Relaxed structures: P-3m1 SrMg2N2(0001) on F-43m BP(110)

5 cells of SrMg2N2(0001) on 4 of BP(110), with [1-100] along [1-10]; the film is strained by +2.6% and +0.5% in the plane and −0.7% along its normal. The learned potential PET-MAD placed the film on the substrate, for up to three pairs of terminations. DFT then relaxed up to 6 Å on each side of the interface, with the rest of the substrate held and the rest of the film rigid, and the same atoms of each slab alone.

The interface (56 B, 30 Mg, 30 N, 56 P and 15 Sr atoms), relaxed in r2SCAN+rVV10:
187
Lattice="-6.4021 0 0 -3.201 -9.0539 0 0 0 56" pbc="T T F"
P -6.402 -7.967 7.572
P -3.201 -7.967 7.572
P -6.402 -3.44 7.572
P -3.201 -3.44 7.572
B -8.002 -7.024 8.043
B -4.801 -7.024 8.043
B -4.801 -2.498 8.043
B -1.599 -2.498 8.043
B -6.402 -9.05 9.291
B -3.201 -9.05 9.291
P -8.002 -5.627 9.313
P -4.801 -5.627 9.313
B -6.402 -4.523 9.291
B -3.201 -4.523 9.291
P -4.801 -1.1 9.313
P -1.6 -1.1 9.313
P -6.401 -7.926 10.911
P -3.2 -7.926 10.911
B -8.002 -6.792 10.924
B -4.801 -6.792 10.924
P -6.401 -3.399 10.911
P -3.2 -3.399 10.911
B -4.801 -2.265 10.924
B -1.599 -2.265 10.924
P -8.003 -5.659 12.517
P -4.802 -5.659 12.517
B -6.402 -4.527 12.517
B -3.201 -4.527 12.517
P -4.802 -1.132 12.517
P -1.601 -1.132 12.517
B -3.201 0 12.517
B 0 0 12.517
P -6.402 -7.922 14.118
P -3.201 -7.922 14.118
B -8.003 -6.79 14.118
B -4.802 -6.79 14.118
P -6.402 -3.395 14.118
P -3.201 -3.395 14.118
B -4.802 -2.264 14.118
B -1.601 -2.264 14.118
P -8.003 -5.659 15.718
P -4.802 -5.659 15.718
B -6.402 -4.527 15.718
B -3.201 -4.527 15.718
P -4.802 -1.132 15.718
P -1.601 -1.132 15.718
B -3.201 0 15.718
B 0 0 15.718
P -6.402 -7.922 17.319
P -3.201 -7.922 17.319
B -8.003 -6.79 17.319
B -4.802 -6.79 17.319
P -6.402 -3.395 17.319
P -3.201 -3.395 17.319
B -4.802 -2.264 17.319
B -1.601 -2.264 17.319
P -8.003 -5.659 18.919
P -4.802 -5.659 18.919
B -6.402 -4.527 18.919
B -3.201 -4.527 18.919
P -4.802 -1.132 18.919
P -1.601 -1.132 18.919
B -3.201 0 18.919
B 0 0 18.919
P -6.402 -7.922 20.52
P -3.201 -7.922 20.52
B -8.003 -6.79 20.52
B -4.802 -6.79 20.52
P -6.402 -3.395 20.52
P -3.201 -3.395 20.52
B -4.802 -2.264 20.52
B -1.601 -2.264 20.52
P -8.003 -5.659 22.12
P -4.802 -5.659 22.12
B -6.402 -4.527 22.12
B -3.201 -4.527 22.12
P -4.802 -1.132 22.12
P -1.601 -1.132 22.12
B -3.201 0 22.12
B 0 0 22.12
P -6.404 -7.92 23.726
P -3.201 -7.92 23.721
B -8.003 -6.788 23.723
B -4.802 -6.789 23.724
P -6.403 -3.394 23.723
P -3.202 -3.394 23.724
B -4.802 -2.263 23.724
B -1.602 -2.261 23.724
P -8.007 -5.663 25.334
P -4.803 -5.663 25.336
B -6.405 -4.537 25.318
B -3.203 -4.531 25.323
P -4.802 -1.14 25.336
P -1.603 -1.129 25.333
B -6.401 -0.007 25.314
B -3.205 -0.004 25.325
P -6.406 -7.908 26.945
P -3.207 -7.911 26.934
B -8.008 -6.797 26.93
B -4.806 -6.811 26.927
P -6.412 -3.379 26.93
P -3.195 -3.381 26.946
B -4.806 -2.281 26.933
B -1.6 -2.268 26.923
B -6.418 -4.75 28.236
B -6.423 -0.233 28.231
B -3.194 -4.74 28.267
B -3.201 -0.202 28.285
P -4.811 -5.696 28.596
P -4.81 -1.173 28.612
P -8.002 -5.731 28.662
P -1.615 -1.205 28.656
Mg -7.709 -7.058 31.072
Mg -1.287 -3.403 31.148
Mg -4.507 -1.717 31.13
Mg -4.47 -8.922 31.178
Mg -4.485 -5.338 31.165
N -6.614 -8.889 31.715
N -3.416 -7.127 31.835
N -6.623 -5.246 31.817
N -3.407 -3.501 31.756
N -6.622 -1.664 31.909
Sr -8.749 -8.908 33.476
Sr -5.573 -7.093 33.495
Sr -2.35 -5.293 33.482
Sr -5.565 -3.474 33.499
Sr -2.356 -1.665 33.511
N -4.524 -8.906 35.282
N -7.713 -7.096 35.284
N -4.517 -5.289 35.283
N -1.319 -3.474 35.286
N -4.509 -1.665 35.288
Mg -6.644 -8.906 35.835
Mg -3.44 -7.099 35.822
Mg -6.644 -5.285 35.83
Mg -3.44 -3.48 35.831
Mg -6.639 -1.662 35.823
Mg -4.524 -8.907 37.473
Mg -7.725 -7.097 37.473
Mg -4.524 -5.286 37.473
Mg -1.323 -3.475 37.473
Mg -4.524 -1.664 37.473
N -6.649 -8.908 38.033
N -3.448 -7.097 38.033
N -6.649 -5.286 38.033
N -3.448 -3.475 38.033
N -6.649 -1.665 38.033
Sr -8.787 -8.907 39.8
Sr -5.586 -7.096 39.8
Sr -2.385 -5.285 39.8
Sr -5.586 -3.475 39.8
Sr -2.385 -1.664 39.8
N -4.522 -8.907 41.568
N -7.723 -7.096 41.568
N -4.522 -5.285 41.568
N -1.321 -3.474 41.568
N -4.522 -1.663 41.568
Mg -6.646 -8.907 42.128
Mg -3.445 -7.096 42.128
Mg -6.646 -5.285 42.128
Mg -3.445 -3.474 42.128
Mg -6.646 -1.664 42.128
Mg -4.524 -8.907 43.76
Mg -7.725 -7.097 43.76
Mg -4.524 -5.286 43.76
Mg -1.323 -3.475 43.76
Mg -4.524 -1.664 43.76
N -6.649 -8.907 44.311
N -3.448 -7.097 44.311
N -6.649 -5.286 44.311
N -3.448 -3.475 44.311
N -6.649 -1.664 44.311
Sr -8.79 -8.902 46.082
Sr -5.589 -7.092 46.082
Sr -2.388 -5.281 46.082
Sr -5.589 -3.47 46.082
Sr -2.388 -1.659 46.082
N -4.538 -8.908 47.842
N -7.739 -7.097 47.842
N -4.538 -5.286 47.842
N -1.337 -3.475 47.842
N -4.538 -1.665 47.842
Mg -6.673 -8.906 48.416
Mg -3.472 -7.096 48.416
Mg -6.673 -5.285 48.416
Mg -3.472 -3.474 48.416
Mg -6.673 -1.663 48.416

The strained slab of P-3m1 SrMg2N2(0001) alone (30 Mg, 30 N and 15 Sr atoms), relaxed in r2SCAN+rVV10:
75
Lattice="-6.4021 0 0 -3.201 -9.0539 0 0 0 30.24" pbc="T T F"
Mg -4.495 -8.908 6.507
Mg -7.696 -7.097 6.507
Mg -4.495 -5.287 6.507
Mg -1.294 -3.476 6.507
Mg -4.495 -1.665 6.507
N -6.632 -8.908 7.088
N -3.431 -7.097 7.088
N -6.632 -5.286 7.088
N -3.431 -3.476 7.088
N -6.632 -1.665 7.088
Sr -8.776 -8.907 8.832
Sr -5.575 -7.096 8.833
Sr -2.374 -5.285 8.833
Sr -5.575 -3.474 8.832
Sr -2.374 -1.664 8.834
N -4.525 -8.907 10.596
N -7.726 -7.096 10.596
N -4.525 -5.285 10.596
N -1.324 -3.474 10.596
N -4.525 -1.664 10.596
Mg -6.653 -8.907 11.156
Mg -3.451 -7.096 11.156
Mg -6.652 -5.285 11.156
Mg -3.451 -3.474 11.156
Mg -6.652 -1.664 11.156
Mg -4.533 -8.906 12.793
Mg -7.734 -7.096 12.793
Mg -4.533 -5.285 12.793
Mg -1.332 -3.474 12.793
Mg -4.533 -1.663 12.793
N -6.658 -8.907 13.354
N -3.457 -7.096 13.354
N -6.658 -5.285 13.354
N -3.457 -3.474 13.354
N -6.658 -1.664 13.354
Sr -8.796 -8.906 15.12
Sr -5.595 -7.095 15.12
Sr -2.393 -5.285 15.12
Sr -5.595 -3.474 15.12
Sr -2.393 -1.663 15.12
N -4.531 -8.906 16.888
N -7.732 -7.095 16.888
N -4.531 -5.284 16.888
N -1.33 -3.473 16.888
N -4.531 -1.662 16.888
Mg -6.654 -8.906 17.448
Mg -3.454 -7.095 17.448
Mg -6.654 -5.284 17.448
Mg -3.454 -3.473 17.448
Mg -6.654 -1.663 17.448
Mg -4.533 -8.906 19.08
Mg -7.734 -7.096 19.08
Mg -4.533 -5.285 19.08
Mg -1.332 -3.474 19.08
Mg -4.533 -1.663 19.08
N -6.658 -8.906 19.631
N -3.457 -7.096 19.631
N -6.658 -5.285 19.631
N -3.457 -3.474 19.631
N -6.658 -1.663 19.631
Sr -8.799 -8.901 21.402
Sr -5.598 -7.091 21.402
Sr -2.397 -5.28 21.402
Sr -5.598 -3.469 21.402
Sr -2.397 -1.658 21.402
N -4.547 -8.907 23.163
N -7.748 -7.096 23.163
N -4.547 -5.285 23.163
N -1.346 -3.474 23.163
N -4.547 -1.663 23.163
Mg -6.682 -8.905 23.736
Mg -3.481 -7.095 23.736
Mg -6.682 -5.284 23.736
Mg -3.481 -3.473 23.736
Mg -6.682 -1.662 23.736
